Relaxed structures from a DFT study of these cases:
- interstitial H in TaC (Fm-3m)
- a neutral C vacancy in TaC (Fm-3m)
- H trapped at a vacancy of C in TaC (Fm-3m)
- a neutral Ta vacancy in TaC (Fm-3m)
- H trapped at a vacancy of Ta in TaC (Fm-3m)
- H migration by the interstitial mechanism in TaC (Fm-3m)

They can include metastable forms, forms that only their symmetry keeps from distorting, and reference structures, such as a clean host or a free molecule. Many lattices were held, and may come from another functional. Learned potentials proposed many of the starting structures, and made any amorphous part.

A supercell (64 C, 1 H and 64 Ta atoms), relaxed in r2SCAN:
129
Lattice="0 8.9341 8.9341 8.9341 0 8.9341 8.9341 8.9341 0" pbc="T T T"
Ta 0.004 0.004 0.003
Ta 4.465 4.464 0.017
C 2.2 2.2 2.2
C 4.455 4.455 2.227
C 6.699 6.698 2.232
C 8.937 8.936 2.238
H 2.851 2.851 2.85
Ta 4.449 4.449 4.45
Ta 4.465 0.017 4.465
C 4.458 2.227 4.458
Ta 0.017 4.464 4.465
C 2.227 4.456 4.457
C 6.699 4.465 4.466
C 4.466 6.699 4.466
Ta 6.689 6.688 4.478
C 8.931 6.697 4.468
C 6.698 8.93 4.468
Ta 8.933 8.933 4.468
C 11.165 8.924 4.471
C 8.924 11.164 4.471
Ta 11.12 11.12 4.622
C 6.699 2.231 6.699
C 4.466 4.465 6.699
Ta 6.688 4.478 6.689
C 8.931 4.467 6.698
C 2.232 6.698 6.699
Ta 4.478 6.688 6.689
C 6.699 6.699 6.699
Ta 8.919 6.7 6.7
C 11.167 6.699 6.699
C 4.467 8.93 6.698
Ta 6.701 8.918 6.7
C 8.931 8.93 6.705
Ta 11.165 8.936 6.704
C 13.403 8.931 6.703
C 6.699 11.166 6.699
Ta 8.937 11.165 6.704
C 11.164 11.164 6.737
Ta 13.394 11.174 6.71
C 8.931 13.403 6.703
Ta 11.175 13.394 6.711
C 8.937 2.238 8.937
C 6.698 4.467 8.931
Ta 8.933 4.467 8.933
C 11.165 4.47 8.925
C 4.468 6.697 8.931
Ta 6.702 6.7 8.919
C 8.931 6.705 8.931
Ta 11.165 6.703 8.937
C 13.403 6.702 8.931
C 2.238 8.936 8.937
Ta 4.468 8.933 8.933
C 6.705 8.93 8.93
Ta 8.938 8.938 8.938
C 11.168 8.937 8.938
Ta 13.4 8.936 8.937
C 15.635 8.934 8.934
C 4.471 11.164 8.925
Ta 6.703 11.165 8.937
C 8.938 11.168 8.938
Ta 11.173 11.172 8.901
C 13.405 11.165 8.938
Ta 15.637 11.166 8.947
C 6.703 13.402 8.931
Ta 8.936 13.399 8.937
C 11.166 13.405 8.938
Ta 13.399 13.398 8.941
C 8.934 15.634 8.934
Ta 11.166 15.637 8.947
Ta 11.12 4.622 11.12
Ta 4.622 11.119 11.12
C 8.925 4.47 11.165
C 6.699 6.699 11.167
Ta 8.937 6.703 11.166
C 11.164 6.737 11.164
Ta 13.394 6.71 11.174
C 4.471 8.924 11.165
Ta 6.703 8.936 11.166
C 8.938 8.937 11.169
Ta 11.173 8.9 11.173
C 13.405 8.937 11.166
Ta 15.637 8.946 11.166
C 6.737 11.164 11.164
Ta 8.901 11.172 11.172
C 11.17 11.17 11.17
Ta 13.421 11.165 11.166
C 15.622 11.167 11.168
Ta 17.814 11.167 11.167
Ta 6.711 13.394 11.174
C 8.938 13.405 11.166
Ta 11.166 13.422 11.166
C 13.404 13.403 11.166
Ta 15.645 13.388 11.175
Ta 8.947 15.637 11.167
C 11.167 15.621 11.168
Ta 13.388 15.644 11.175
Ta 11.167 17.815 11.167
C 8.931 6.702 13.403
Ta 11.174 6.71 13.394
C 6.703 8.931 13.403
Ta 8.936 8.936 13.401
C 11.166 8.937 13.405
Ta 13.399 8.941 13.399
Ta 6.711 11.174 13.394
C 8.938 11.166 13.405
Ta 11.165 11.165 13.422
C 13.404 11.165 13.404
Ta 15.645 11.175 13.388
Ta 8.941 13.398 13.399
C 11.166 13.403 13.404
Ta 13.391 13.39 13.392
C 15.634 13.4 13.401
Ta 11.176 15.644 13.388
C 13.401 15.633 13.401
Ta 15.627 15.627 13.415
C 8.934 8.934 15.635
Ta 11.166 8.946 15.638
Ta 8.947 11.165 15.638
C 11.168 11.167 15.622
Ta 13.388 11.175 15.644
Ta 11.176 13.388 15.644
C 13.401 13.4 15.634
Ta 15.627 13.415 15.628
Ta 13.415 15.627 15.628
C 15.635 15.635 15.635
Ta 17.855 15.637 15.636
Ta 15.637 17.854 15.636
Ta 11.167 11.167 17.815
Ta 15.637 15.636 17.856

A supercell (63 C, 1 H and 64 Ta atoms), relaxed in r2SCAN:
128
Lattice="0 8.9341 8.9341 8.9341 0 8.9341 8.9341 8.9341 0" pbc="T T T"
Ta 0.01 0.012 0.012
Ta 4.454 4.455 0.013
H 2.23 2.243 2.24
C 4.463 4.464 2.238
Ta 6.685 4.476 2.229
Ta 4.474 6.686 2.229
C 6.699 6.701 2.234
Ta 8.924 6.715 2.239
Ta 6.714 8.926 2.239
C 8.936 8.937 2.23
Ta 4.454 0.013 4.455
C 4.463 2.237 4.464
Ta 6.685 2.229 4.476
Ta 0.011 4.455 4.456
C 2.236 4.464 4.465
Ta 4.455 4.455 4.456
C 6.699 4.468 4.468
Ta 2.227 6.686 4.476
C 4.466 6.7 4.468
Ta 6.704 6.705 4.474
C 8.931 6.702 4.47
Ta 11.161 6.712 4.476
C 6.701 8.932 4.47
Ta 8.945 8.946 4.454
C 11.166 8.937 4.465
Ta 6.71 11.162 4.476
C 8.935 11.168 4.465
Ta 11.168 11.169 4.54
Ta 4.474 2.229 6.686
C 6.699 2.234 6.701
Ta 8.924 2.238 6.716
Ta 2.227 4.475 6.687
C 4.466 4.468 6.701
Ta 6.704 4.474 6.706
C 8.931 4.47 6.703
Ta 11.161 4.475 6.712
C 2.232 6.701 6.701
Ta 4.472 6.705 6.706
C 6.701 6.702 6.702
Ta 8.927 6.694 6.695
C 11.166 6.7 6.701
Ta 13.406 6.707 6.708
Ta 2.238 8.926 6.716
C 4.469 8.932 6.702
Ta 6.693 8.928 6.695
C 8.932 8.933 6.7
Ta 11.172 8.926 6.69
C 13.402 8.931 6.699
Ta 4.474 11.162 6.712
C 6.699 11.168 6.701
Ta 8.924 11.173 6.69
C 11.167 11.168 6.699
Ta 6.706 13.407 6.707
C 8.93 13.403 6.7
Ta 6.714 2.238 8.926
C 8.936 2.23 8.938
C 6.701 4.47 8.933
Ta 8.945 4.454 8.946
C 11.166 4.464 8.938
Ta 2.237 6.715 8.926
C 4.469 6.702 8.932
Ta 6.693 6.694 8.929
C 8.932 6.699 8.934
Ta 11.172 6.689 8.926
C 13.402 6.699 8.932
C 2.229 8.937 8.938
Ta 4.453 8.946 8.947
C 6.699 8.933 8.934
Ta 8.944 8.945 8.946
C 11.167 8.926 8.926
Ta 13.391 8.943 8.944
C 15.634 8.934 8.934
C 4.464 11.168 8.937
Ta 6.688 11.173 8.926
C 8.925 11.168 8.926
Ta 11.16 11.162 8.932
C 13.406 11.168 8.928
C 6.698 13.403 8.932
Ta 8.942 13.393 8.943
C 11.166 13.408 8.928
Ta 13.391 13.392 8.943
C 8.932 15.635 8.934
Ta 6.711 4.476 11.163
C 8.935 4.465 11.168
Ta 11.168 4.539 11.17
Ta 4.474 6.712 11.163
C 6.7 6.7 11.168
Ta 8.925 6.689 11.173
C 11.167 6.699 11.169
C 4.464 8.937 11.168
Ta 6.689 8.925 11.173
C 8.925 8.926 11.168
Ta 11.16 8.932 11.162
C 13.406 8.928 11.168
Ta 4.539 11.169 11.17
C 6.697 11.168 11.169
Ta 8.93 11.161 11.162
C 11.167 11.168 11.168
Ta 13.402 11.174 11.174
C 15.636 11.167 11.168
Ta 17.797 11.166 11.167
C 8.926 13.407 11.168
Ta 11.172 13.404 11.174
C 13.408 13.409 11.168
C 11.166 15.637 11.168
Ta 11.165 17.795 11.167
Ta 6.706 6.707 13.408
C 8.93 6.699 13.404
C 6.698 8.931 13.404
Ta 8.942 8.943 13.392
C 11.166 8.928 13.408
Ta 13.391 8.943 13.392
C 8.927 11.168 13.408
Ta 11.173 11.174 13.404
C 13.408 11.168 13.41
Ta 8.941 13.392 13.393
C 11.166 13.409 13.41
Ta 13.389 13.389 13.391
C 15.634 13.402 13.402
C 13.401 15.636 13.403
C 8.932 8.933 15.635
C 11.166 11.167 15.638
C 13.401 13.402 15.636
C 15.632 15.633 15.634
Ta 17.861 15.63 15.63
Ta 15.628 17.862 15.631
Ta 11.165 11.166 17.796
Ta 15.629 15.63 17.862

A supercell (64 C, 1 H and 63 Ta atoms), relaxed in r2SCAN:
128
Lattice="0 8.9341 8.9341 8.9341 0 8.9341 8.9341 8.9341 0" pbc="T T T"
Ta 2.171 2.171 0.009
Ta 2.17 0.009 2.171
C 2.226 2.23 2.23
Ta 2.233 4.455 2.247
C 4.465 4.465 2.231
Ta 6.7 4.473 2.229
C 6.7 6.697 2.235
Ta 8.935 6.754 2.185
Ta 6.741 8.924 2.301
C 8.926 8.935 2.281
Ta 2.233 2.247 4.455
C 4.465 2.231 4.466
Ta 6.7 2.229 4.474
Ta 0.001 4.464 4.465
C 2.229 4.467 4.467
Ta 4.462 4.469 4.469
C 6.702 4.467 4.467
Ta 2.233 6.685 4.476
C 4.465 6.702 4.469
Ta 6.699 6.704 4.463
C 8.935 6.701 4.461
C 6.7 8.934 4.47
Ta 8.937 8.932 4.528
C 11.166 8.933 4.463
Ta 13.386 8.931 4.461
Ta 6.7 11.162 4.484
C 8.934 11.167 4.464
C 6.701 2.235 6.698
Ta 2.234 4.475 6.685
C 4.465 4.468 6.702
Ta 6.698 4.462 6.705
C 8.935 4.461 6.701
C 2.229 6.701 6.701
Ta 4.473 6.71 6.711
C 6.697 6.7 6.7
Ta 8.93 6.708 6.708
C 11.174 6.696 6.697
Ta 13.411 6.707 6.708
C 4.455 8.934 6.707
Ta 6.71 8.943 6.659
C 8.938 8.934 6.722
Ta 11.164 8.925 6.718
C 13.412 8.935 6.703
Ta 4.462 11.157 6.706
C 6.698 11.169 6.7
Ta 8.938 11.157 6.714
C 11.172 11.171 6.696
Ta 13.403 11.16 6.704
Ta 6.699 13.386 6.707
C 8.936 13.404 6.701
Ta 8.936 2.184 6.754
Ta 2.167 8.929 6.763
Ta 6.741 2.301 8.923
C 8.926 2.28 8.935
C 6.7 4.47 8.934
Ta 8.937 4.527 8.932
C 11.166 4.463 8.934
Ta 13.386 4.461 8.932
C 4.455 6.707 8.934
Ta 6.71 6.66 8.944
C 8.938 6.722 8.934
Ta 11.164 6.718 8.925
C 13.412 6.702 8.935
Ta 2.168 6.762 8.928
C 2.284 8.935 8.935
Ta 4.538 8.933 8.934
C 6.719 8.934 8.934
Ta 8.928 8.934 8.934
C 11.184 8.934 8.934
Ta 13.395 8.936 8.937
C 15.621 8.934 8.932
C 8.939 11.147 8.935
C 4.458 11.162 8.933
Ta 6.708 11.206 8.923
Ta 11.173 11.152 8.945
C 13.414 11.164 8.933
Ta 8.945 13.343 8.939
C 6.701 13.397 8.935
C 11.166 13.408 8.933
Ta 13.389 13.402 8.93
Ta 6.748 15.566 8.94
C 8.924 15.591 8.934
H 16.724 8.939 8.953
C 8.939 8.934 11.147
Ta 17.865 11.113 11.113
Ta 6.699 4.483 11.161
C 8.934 4.463 11.167
Ta 4.462 6.706 11.156
C 6.698 6.7 11.17
Ta 8.937 6.714 11.158
C 11.172 6.696 11.171
Ta 13.403 6.704 11.159
C 4.458 8.933 11.162
Ta 6.708 8.924 11.206
Ta 11.173 8.945 11.153
C 13.414 8.932 11.164
Ta 4.466 11.161 11.161
C 6.697 11.168 11.168
Ta 8.932 11.156 11.156
C 11.172 11.171 11.171
Ta 13.405 11.163 11.164
C 15.636 11.17 11.17
C 8.934 13.406 11.166
Ta 11.17 13.39 11.183
C 13.4 13.403 11.166
C 11.164 15.634 11.168
Ta 8.945 8.939 13.344
Ta 6.7 6.706 13.387
C 8.936 6.7 13.405
C 6.701 8.935 13.397
C 11.166 8.932 13.409
Ta 13.389 8.93 13.402
C 8.934 11.166 13.406
Ta 11.169 11.182 13.39
C 13.4 11.165 13.403
Ta 8.935 13.399 13.399
C 11.164 13.4 13.401
Ta 13.399 13.404 13.404
C 15.636 13.4 13.4
Ta 11.169 15.619 13.408
C 13.399 15.636 13.398
Ta 6.749 8.94 15.568
C 8.925 8.932 15.591
C 11.164 11.168 15.634
Ta 11.169 13.407 15.619
C 13.399 13.398 15.636
C 15.634 15.634 15.634
Ta 17.858 15.687 15.687
